Relaxed surfaces of CuPS (Pnma)

Miller indices refer to the conventional cell with roughly a = 11.1 Å, b = 3.5 Å, c = 5.1 Å. A slab's termination, or an adsorbate's site, needn't be the most stable one. Unless it was free, the lattice is the bulk crystal's, which may come from another functional.

A (100) slab (4 Cu, 4 P and 4 S atoms), relaxed in r2SCAN+rVV10:
12
Lattice="3.5272 0 0 0 5.2662 0 0 0 23.2943" pbc="T T F"
S 0.882 1.063 6.97
Cu 2.645 5.008 7.486
P 2.645 3.293 8.81
P 0.882 1.817 8.929
Cu 0.882 0.418 10.628
S 2.645 4.2 10.717
S 0.882 1.567 12.577
Cu 2.645 3.051 12.666
P 2.645 4.45 14.365
P 0.882 0.659 14.484
Cu 0.882 2.375 15.808
S 2.645 3.696 16.324

A (011) slab (16 Cu, 16 P and 16 S atoms), relaxed in r2SCAN+rVV10:
48
Lattice="6.3383 0 0 0 11.0463 0 0 0 23.8513" pbc="T T F"
P 4.472 5.678 7.125
P 1.303 10.892 7.125
S 1.62 7.293 7.209
S 4.789 9.277 7.209
S 2.179 1.739 7.613
Cu 4.372 1.8 7.578
Cu 1.202 3.723 7.578
S 5.348 3.785 7.613
P 5.61 0.018 7.904
P 2.441 5.506 7.904
Cu 5.774 7.337 7.92
Cu 2.605 9.232 7.92
Cu 2.384 1.798 9.911
Cu 5.553 3.725 9.911
P 2.55 5.666 10.179
S 5.915 7.309 10.227
S 2.745 9.261 10.227
P 5.72 10.904 10.179
S 0.177 1.783 10.623
S 3.347 3.74 10.623
P 3.539 0.102 10.779
P 0.37 5.421 10.779
Cu 3.738 7.355 10.958
Cu 0.569 9.215 10.958
Cu 0.331 1.832 12.893
Cu 3.5 3.692 12.893
P 0.53 5.625 13.072
P 3.699 10.944 13.072
S 3.891 7.306 13.229
S 0.722 9.264 13.229
S 4.492 1.786 13.624
S 1.323 3.738 13.624
P 1.518 0.142 13.672
P 4.687 5.381 13.672
Cu 1.685 7.321 13.94
Cu 4.854 9.248 13.94
Cu 4.633 1.814 15.931
Cu 1.464 3.709 15.931
P 4.797 5.541 15.947
P 1.628 11.029 15.947
S 1.89 7.262 16.238
S 5.059 9.308 16.238
Cu 6.035 7.323 16.273
Cu 2.866 9.246 16.273
S 2.448 1.769 16.642
S 5.618 3.754 16.642
P 5.935 0.155 16.727
P 2.766 5.368 16.727

A (010) slab (12 Cu, 12 P and 12 S atoms), relaxed in r2SCAN+rVV10:
36
Lattice="5.2662 0 0 0 11.0463 0 0 0 22.958" pbc="T T F"
S 1.727 3.886 6.89
S 0.906 9.409 6.89
P 2.009 0.12 7.105
P 0.624 5.643 7.105
Cu 0.846 1.955 7.536
Cu 1.787 7.478 7.536
S 4.274 1.794 8.77
Cu 3.046 3.712 8.762
P 4.538 5.379 8.783
S 3.625 7.317 8.77
Cu 4.854 9.235 8.762
P 3.361 10.902 8.783
P 1.947 0.111 10.598
Cu 0.479 1.785 10.562
S 1.654 3.739 10.597
P 0.686 5.634 10.598
Cu 2.154 7.308 10.562
S 0.979 9.262 10.597
S 4.287 1.785 12.361
Cu 3.112 3.738 12.397
P 4.58 5.412 12.36
S 3.612 7.308 12.361
Cu 4.788 9.261 12.397
P 3.319 10.935 12.36
P 1.905 0.145 14.175
Cu 0.413 1.811 14.196
S 1.641 3.729 14.188
P 0.728 5.668 14.175
Cu 2.221 7.335 14.196
S 0.992 9.252 14.188
Cu 3.479 3.568 15.422
Cu 4.42 9.091 15.422
P 4.642 5.403 15.853
P 3.258 10.926 15.853
S 4.36 1.637 16.068
S 3.539 7.16 16.068

A (111) slab (16 Cu, 16 P and 16 S atoms), relaxed in r2SCAN+rVV10 with the first 17 atoms held:
48
Lattice="6.3383 0 0 1.9629 11.4284 0 0 0 25.5972" pbc="T T F"
P 5.464 9.553 10.885
Cu 5.498 1.87 11.067
S 2.087 11.257 11.194
S 3.294 1.657 11.679
P 2.53 3.629 11.673
P 6.67 3.29 12.256
S 5.907 5.262 12.25
S 2.738 7.091 12.735
Cu 3.702 5.05 12.862
P 5.7 8.795 13.044
Cu 6.871 6.972 13.372
Cu 2.329 10.624 13.389
P 3.501 8.801 13.718
Cu 3.536 1.118 13.9
S 6.463 10.505 14.026
S 1.331 0.906 14.512
P 0.567 2.878 14.506
S 6.804 8.71 6.959
P 3.24 10.302 7.282
Cu 4.806 8.841 7.877
P 7.537 10.262 8.081
Cu 4.352 0.65 8.238
S 2.162 0.555 8.259
Cu 1.163 2.474 8.681
S 5.324 2.532 8.837
P 4.447 4.483 8.758
S 1.577 5.998 9.249
P 2.416 4.091 9.451
S 4.668 7.849 9.893
Cu 5.76 5.827 10.006
P 7.656 9.512 10.24
Cu 2.457 7.643 10.527
Cu 4.287 11.41 10.497
P 4.725 2.528 15.021
S 3.895 4.48 15.094
S 7.126 6.378 15.628
Cu 1.7 4.289 15.823
Cu 4.927 6.316 15.767
P 3.651 8.108 15.883
Cu 6.624 9.888 16.251
P 1.58 8.082 16.615
Cu 1.513 0.379 16.772
S 4.442 9.71 16.951
P 4.867 2.06 17.231
S 5.642 0.142 17.441
Cu 6.503 3.336 17.777
P 2.789 1.86 17.886
S 2.212 3.882 18.066
